Relaxed structures: P-3m1 Ge2Sb2Te5(0001) on P41212 SiO2(001)

5 cells of Ge2Sb2Te5(0001) on 3 of SiO2(001), with [1-100] along [110]; the film is strained by −0.9% and −4.7% in the plane and +3.0% along its normal. The learned potential PET-MAD placed the film on the substrate, for up to three pairs of terminations. DFT then relaxed up to 6 Å on each side of the interface, with the rest of the substrate held and the rest of the film rigid, and the same atoms of each slab alone.

The interface (20 Ge, 66 O, 20 Sb, 33 Si and 50 Te atoms), relaxed in r2SCAN+rVV10:
189
Lattice="4.9536 4.9536 0 -9.9073 4.9536 0 0 0 67.2" pbc="T T F"
O -1.911 1.301 7.158
O -6.864 6.255 7.158
O -1.911 6.255 7.158
Si -8.001 5.896 8.084
Si -3.047 5.896 8.084
Si 1.907 5.896 8.084
O -8.646 4.457 8.383
O -3.693 4.457 8.383
O 1.261 4.457 8.383
O -3.732 1.936 9.155
O 1.221 1.936 9.155
O -3.732 6.889 9.155
Si -3.45 3.454 9.63
Si 1.504 3.454 9.63
Si -3.45 8.407 9.63
O -6.868 3.633 10.103
O -1.915 3.633 10.103
O 3.039 3.633 10.103
O -4.394 3.786 10.891
O 0.56 3.786 10.891
O -4.394 8.74 10.891
Si -5.921 3.989 11.358
Si -0.968 3.989 11.358
Si 3.986 3.989 11.358
O -6.139 5.525 11.802
O -1.185 5.525 11.802
O 3.769 5.525 11.802
O -1.302 3.046 12.623
O -6.256 7.999 12.623
O -1.302 7.999 12.623
Si -1.513 1.512 13.073
Si -6.466 6.466 13.073
Si -1.513 6.466 13.073
O -7.999 6.256 13.523
O -3.046 6.256 13.523
O 1.908 6.256 13.523
O -0.569 1.174 14.336
O -5.523 6.128 14.336
O -0.569 6.128 14.336
Si 0.964 0.964 14.786
Si -3.989 5.918 14.786
Si 0.964 5.918 14.786
O -8.733 4.385 15.236
O -3.779 4.385 15.236
O 1.174 4.385 15.236
O -3.651 1.908 16.05
O 1.302 1.908 16.05
O -3.651 6.862 16.05
Si -3.441 3.441 16.5
Si 1.512 3.441 16.5
Si -3.441 8.395 16.5
O -6.862 3.651 16.95
O -1.908 3.651 16.95
O 3.046 3.651 16.95
O -4.385 3.779 17.764
O 0.569 3.779 17.764
O -4.385 8.733 17.764
Si -5.918 3.989 18.214
Si -0.964 3.989 18.214
Si 3.989 3.989 18.214
O -6.128 5.523 18.664
O -1.174 5.523 18.664
O 3.779 5.523 18.664
O -1.302 3.046 19.478
O -6.256 7.999 19.478
O -1.302 7.999 19.478
Si -1.513 1.512 19.928
Si -6.466 6.466 19.928
Si -1.513 6.466 19.928
O 1.887 6.253 20.28
O -3.036 6.167 20.369
O -7.995 6.264 20.43
O -0.586 1.156 21.198
O -0.537 6.145 21.198
O -5.532 6.199 21.198
Si -4.02 5.878 21.619
Si 1.021 5.929 21.596
Si 0.947 1 21.693
O -4.034 4.335 22.076
O 1.318 4.412 22.067
O -8.715 4.432 22.182
O -3.445 1.926 22.808
O -3.59 6.825 22.841
O 1.188 1.984 22.953
Si -3.458 3.462 23.306
Si 1.446 3.513 23.408
Si -3.448 8.341 23.363
O -2.012 4.082 23.624
O -6.891 3.569 23.884
O 2.912 3.615 24.1
O 0.422 4.06 24.518
O -4.398 3.457 24.638
O -4.479 8.515 24.603
Si -1.074 4.588 24.855
O -1.026 6.244 24.887
Si -5.869 7.714 24.887
Si -0.929 7.857 24.948
O -5.941 6.193 25.073
O -1.583 3.978 26.227
Te -6.636 4.1 27.148
Te 0.263 2.431 27.633
Te -2.812 5.41 27.552
Te 1.29 6.371 27.581
Te -5.843 8.375 27.61
Sb -4.487 3.71 29.178
Sb -3.423 7.653 29.239
Sb -0.505 4.773 29.301
Sb -1.445 0.837 29.38
Sb -7.515 6.688 29.395
Te 1.821 3.948 31.318
Te -2.205 3.043 31.361
Te -5.073 6.052 31.435
Te -1.183 6.985 31.405
Te -9.118 5.073 31.535
Ge 0.115 2.35 33.115
Ge -6.82 4.332 33.115
Ge -2.857 5.323 33.115
Ge 1.106 6.313 33.115
Ge -5.829 8.295 33.115
Te -4.506 3.671 34.882
Te -0.543 4.662 34.882
Te 3.42 5.653 34.882
Te -7.478 6.643 34.882
Te -3.515 7.634 34.882
Ge -2.203 3.007 36.649
Ge 1.76 3.998 36.649
Ge -9.138 4.988 36.649
Ge -5.175 5.979 36.649
Ge -1.212 6.97 36.649
Te 0.102 2.337 38.354
Te -6.833 4.319 38.354
Te -2.87 5.31 38.354
Te 1.093 6.3 38.354
Te -5.842 8.282 38.354
Sb -4.528 3.651 40.441
Sb -0.565 4.642 40.441
Sb 3.398 5.632 40.441
Sb -7.5 6.623 40.441
Sb -3.537 7.614 40.441
Te -2.229 2.975 42.195
Te 1.734 3.966 42.195
Te -9.164 4.957 42.195
Te -5.201 5.947 42.195
Te -1.238 6.938 42.195
Te 0.152 2.383 45.41
Te -6.783 4.364 45.41
Te -2.82 5.355 45.41
Te 1.143 6.346 45.41
Te -5.792 8.327 45.41
Sb -4.49 3.689 47.167
Sb -0.527 4.679 47.167
Sb 3.436 5.67 47.167
Sb -7.462 6.661 47.167
Sb -3.499 7.652 47.167
Te -2.182 3.022 49.257
Te 1.781 4.013 49.257
Te -9.117 5.004 49.257
Te -5.154 5.995 49.257
Te -1.191 6.985 49.257
Ge 0.115 2.35 50.963
Ge -6.82 4.332 50.963
Ge -2.857 5.323 50.963
Ge 1.106 6.313 50.963
Ge -5.829 8.295 50.963
Te -4.506 3.671 52.729
Te -0.543 4.662 52.729
Te 3.42 5.653 52.729
Te -7.478 6.643 52.729
Te -3.515 7.634 52.729
Ge -2.203 3.007 54.497
Ge 1.76 3.998 54.497
Ge -9.138 4.988 54.497
Ge -5.175 5.979 54.497
Ge -1.212 6.97 54.497
Te 0.082 2.318 56.194
Te -6.853 4.3 56.194
Te -2.89 5.29 56.194
Te 1.073 6.281 56.194
Te -5.862 8.263 56.194
Sb -4.566 3.609 58.27
Sb -0.604 4.6 58.27
Sb 3.359 5.591 58.27
Sb -7.539 6.582 58.27
Sb -3.576 7.572 58.27
Te -2.279 2.923 60.028
Te 1.685 3.914 60.028
Te -9.214 4.904 60.028
Te -5.251 5.895 60.028
Te -1.288 6.886 60.028

The strained slab of P-3m1 Ge2Sb2Te5(0001) alone (20 Ge, 20 Sb and 50 Te atoms), relaxed in r2SCAN+rVV10:
90
Lattice="4.9536 4.9536 0 -9.9073 4.9536 0 0 0 46.08" pbc="T T F"
Te 0.22 2.427 6.817
Te -6.715 4.408 6.817
Te -2.752 5.399 6.817
Te 1.211 6.389 6.817
Te -5.724 8.371 6.817
Sb -1.454 0.75 8.574
Sb -4.426 3.722 8.574
Sb -0.463 4.713 8.574
Sb -7.399 6.694 8.574
Sb -3.436 7.685 8.574
Te -2.145 3.035 10.651
Te 1.818 4.025 10.651
Te -9.08 5.016 10.651
Te -5.117 6.007 10.651
Te -1.155 6.998 10.651
Ge 0.133 2.34 12.35
Ge -6.802 4.321 12.35
Ge -2.839 5.312 12.35
Ge 1.124 6.303 12.35
Ge -5.811 8.284 12.35
Te -4.488 3.661 14.117
Te -0.525 4.651 14.117
Te 3.438 5.642 14.117
Te -7.46 6.633 14.117
Te -3.497 7.624 14.117
Ge -2.185 2.996 15.884
Ge 1.778 3.987 15.884
Ge -9.12 4.978 15.884
Ge -5.157 5.969 15.884
Ge -1.194 6.959 15.884
Te 0.12 2.327 17.588
Te -6.815 4.308 17.588
Te -2.852 5.299 17.588
Te 1.111 6.29 17.588
Te -5.824 8.271 17.588
Sb -4.51 3.64 19.676
Sb -0.547 4.631 19.676
Sb 3.416 5.622 19.676
Sb -7.482 6.613 19.676
Sb -3.519 7.603 19.676
Te -2.211 2.965 21.429
Te 1.752 3.955 21.429
Te -9.146 4.946 21.429
Te -5.183 5.937 21.429
Te -1.221 6.928 21.429
Te 0.17 2.373 24.645
Te -6.765 4.354 24.645
Te -2.802 5.345 24.645
Te 1.161 6.335 24.645
Te -5.774 8.317 24.645
Sb -4.472 3.678 26.402
Sb -0.509 4.669 26.402
Sb 3.454 5.66 26.402
Sb -7.444 6.65 26.402
Sb -3.481 7.641 26.402
Te -2.164 3.012 28.492
Te 1.799 4.003 28.492
Te -9.099 4.993 28.492
Te -5.136 5.984 28.492
Te -1.173 6.975 28.492
Ge 0.133 2.34 30.197
Ge -6.802 4.321 30.197
Ge -2.839 5.312 30.197
Ge 1.124 6.303 30.197
Ge -5.811 8.284 30.197
Te -4.488 3.661 31.964
Te -0.525 4.651 31.964
Te 3.438 5.642 31.964
Te -7.46 6.633 31.964
Te -3.497 7.624 31.964
Ge -2.185 2.996 33.731
Ge 1.778 3.987 33.731
Ge -9.12 4.978 33.731
Ge -5.157 5.969 33.731
Ge -1.194 6.959 33.731
Te 0.1 2.308 35.428
Te -6.835 4.289 35.428
Te -2.872 5.28 35.428
Te 1.091 6.271 35.428
Te -5.844 8.252 35.428
Sb -4.549 3.599 37.505
Sb -0.586 4.59 37.505
Sb 3.377 5.58 37.505
Sb -7.521 6.571 37.505
Sb -3.558 7.562 37.505
Te -2.261 2.912 39.262
Te 1.702 3.903 39.262
Te -9.196 4.894 39.262
Te -5.233 5.885 39.262
Te -1.27 6.875 39.262

The interface (20 Ge, 66 O, 20 Sb, 33 Si and 50 Te atoms), relaxed in r2SCAN+rVV10:
189
Lattice="4.9536 4.9536 0 -9.9073 4.9536 0 0 0 67.2" pbc="T T F"
O -0.788 1.311 7.497
O -5.742 6.264 7.497
O -0.788 6.264 7.497
Si 0.475 0.944 8.242
Si -4.478 5.897 8.242
Si 0.475 5.897 8.242
O -8.805 4.433 8.409
O -3.851 4.433 8.409
O 1.103 4.433 8.409
O -3.611 1.916 9.178
O 1.343 1.916 9.178
O -3.611 6.87 9.178
Si -3.424 3.457 9.628
Si 1.529 3.457 9.628
Si -3.424 8.41 9.628
O -6.844 3.669 10.065
O -1.89 3.669 10.065
O 3.064 3.669 10.065
O -4.367 3.775 10.907
O 0.586 3.775 10.907
O -4.367 8.728 10.907
Si -5.907 3.99 11.34
Si -0.953 3.99 11.34
Si -5.907 8.944 11.34
O -6.117 5.529 11.778
O -1.163 5.53 11.778
O 3.791 5.529 11.778
O -1.302 3.046 12.598
O -6.256 7.999 12.598
O -1.302 7.999 12.598
Si -1.513 1.512 13.048
Si -6.466 6.466 13.048
Si -1.513 6.466 13.048
O -7.999 6.256 13.498
O -3.046 6.256 13.498
O 1.908 6.256 13.498
O -0.569 1.174 14.312
O -5.523 6.128 14.312
O -0.569 6.128 14.312
Si 0.964 0.964 14.762
Si -3.989 5.918 14.762
Si 0.964 5.918 14.762
O -8.733 4.385 15.212
O -3.779 4.385 15.212
O 1.174 4.385 15.212
O -3.651 1.908 16.026
O 1.302 1.908 16.026
O -3.651 6.862 16.026
Si -3.441 3.441 16.476
Si 1.512 3.441 16.476
Si -3.441 8.395 16.476
O -6.862 3.651 16.925
O -1.908 3.651 16.925
O 3.046 3.651 16.925
O -4.385 3.779 17.739
O 0.569 3.779 17.739
O -4.385 8.733 17.739
Si -5.918 3.989 18.189
Si -0.964 3.989 18.189
Si 3.989 3.989 18.189
O -6.128 5.523 18.639
O -1.174 5.523 18.639
O 3.779 5.523 18.639
O -1.302 3.046 19.453
O -6.256 7.999 19.453
O -1.302 7.999 19.453
Si -1.513 1.512 19.903
Si -6.466 6.466 19.903
Si -1.513 6.466 19.903
O -8.012 6.307 20.33
O -3.057 6.264 20.322
O 1.912 6.236 20.377
O -0.574 1.149 21.162
O -5.539 6.119 21.171
O -0.567 6.103 21.168
Si -8.94 5.908 21.585
Si -3.995 5.91 21.584
Si 0.967 5.918 21.652
O -8.664 4.356 21.939
O -3.788 4.37 22.006
O 1.197 4.397 22.165
O -3.643 6.846 22.847
O -3.648 1.94 22.892
O 1.255 1.869 22.881
Si -3.391 8.388 23.225
Si -3.463 3.478 23.313
Si 1.477 3.379 23.395
O -6.819 3.624 23.699
O -1.934 3.703 23.778
O 3.008 3.48 23.904
O -4.346 8.835 24.443
O 0.477 3.726 24.631
O -4.4 3.939 24.555
Si -0.94 4.533 24.744
Si -5.941 4.338 24.844
O -0.954 6.062 24.911
Si -5.85 8.958 25.003
O -6.33 5.798 25.221
O 3.71 5.357 25.704
Te -5.396 7.258 26.999
Te 0.686 1.382 27.144
Te -6.306 3.198 27.248
Te -2.178 4.149 27.156
Te 1.619 5.352 27.256
Sb -3.767 8.95 28.757
Sb -1.566 1.932 28.941
Sb 2.337 2.984 28.876
Sb -0.604 5.769 29.007
Sb -4.698 4.884 29.21
Te -3.919 2.728 31.007
Te -6.839 5.668 31.033
Te 0.099 3.716 31.092
Te 4.07 4.721 31.149
Te -2.938 6.691 31.171
Ge 0.762 1.431 32.789
Ge -6.173 3.413 32.789
Ge -2.21 4.404 32.789
Ge 1.753 5.394 32.789
Ge -5.183 7.376 32.789
Te -1.55 2.09 34.556
Te 2.413 3.08 34.556
Te -4.522 5.062 34.556
Te -0.559 6.053 34.556
Te -3.531 9.025 34.556
Ge -3.857 2.759 36.323
Ge 0.106 3.749 36.323
Ge 4.069 4.74 36.323
Ge -6.83 5.731 36.323
Ge -2.867 6.721 36.323
Te 0.775 1.444 38.028
Te -6.16 3.425 38.028
Te -2.197 4.416 38.028
Te 1.766 5.407 38.028
Te -5.169 7.388 38.028
Sb -1.529 2.111 40.115
Sb 2.434 3.102 40.115
Sb -4.501 5.083 40.115
Sb -0.538 6.074 40.115
Sb -3.511 9.046 40.115
Te -3.826 2.785 41.868
Te 0.137 3.776 41.868
Te 4.1 4.766 41.868
Te -6.798 5.757 41.868
Te -2.835 6.748 41.868
Te 0.729 1.394 45.084
Te -6.206 3.376 45.084
Te -2.243 4.366 45.084
Te 1.72 5.357 45.084
Te -5.215 7.338 45.084
Sb -1.567 2.073 46.841
Sb 2.396 3.064 46.841
Sb -4.539 5.045 46.841
Sb -0.576 6.036 46.841
Sb -3.548 9.008 46.841
Te -3.873 2.737 48.931
Te 0.09 3.728 48.931
Te 4.053 4.719 48.931
Te -6.845 5.71 48.931
Te -2.882 6.7 48.931
Ge 0.762 1.431 50.637
Ge -6.173 3.413 50.637
Ge -2.21 4.404 50.637
Ge 1.753 5.394 50.637
Ge -5.183 7.376 50.637
Te -1.55 2.09 52.403
Te 2.413 3.08 52.403
Te -4.522 5.062 52.403
Te -0.559 6.053 52.403
Te -3.531 9.025 52.403
Ge -3.857 2.759 54.171
Ge 0.106 3.749 54.171
Ge 4.069 4.74 54.171
Ge -6.83 5.731 54.171
Ge -2.867 6.721 54.171
Te 0.794 1.464 55.867
Te -6.141 3.446 55.867
Te -2.178 4.436 55.867
Te 1.785 5.427 55.867
Te -5.15 7.409 55.867
Sb -1.488 2.15 57.944
Sb 2.475 3.141 57.944
Sb -4.46 5.122 57.944
Sb -0.497 6.113 57.944
Sb -3.469 9.085 57.944
Te -3.773 2.834 59.702
Te 0.19 3.825 59.702
Te 4.152 4.816 59.702
Te -6.745 5.806 59.702
Te -2.783 6.797 59.702
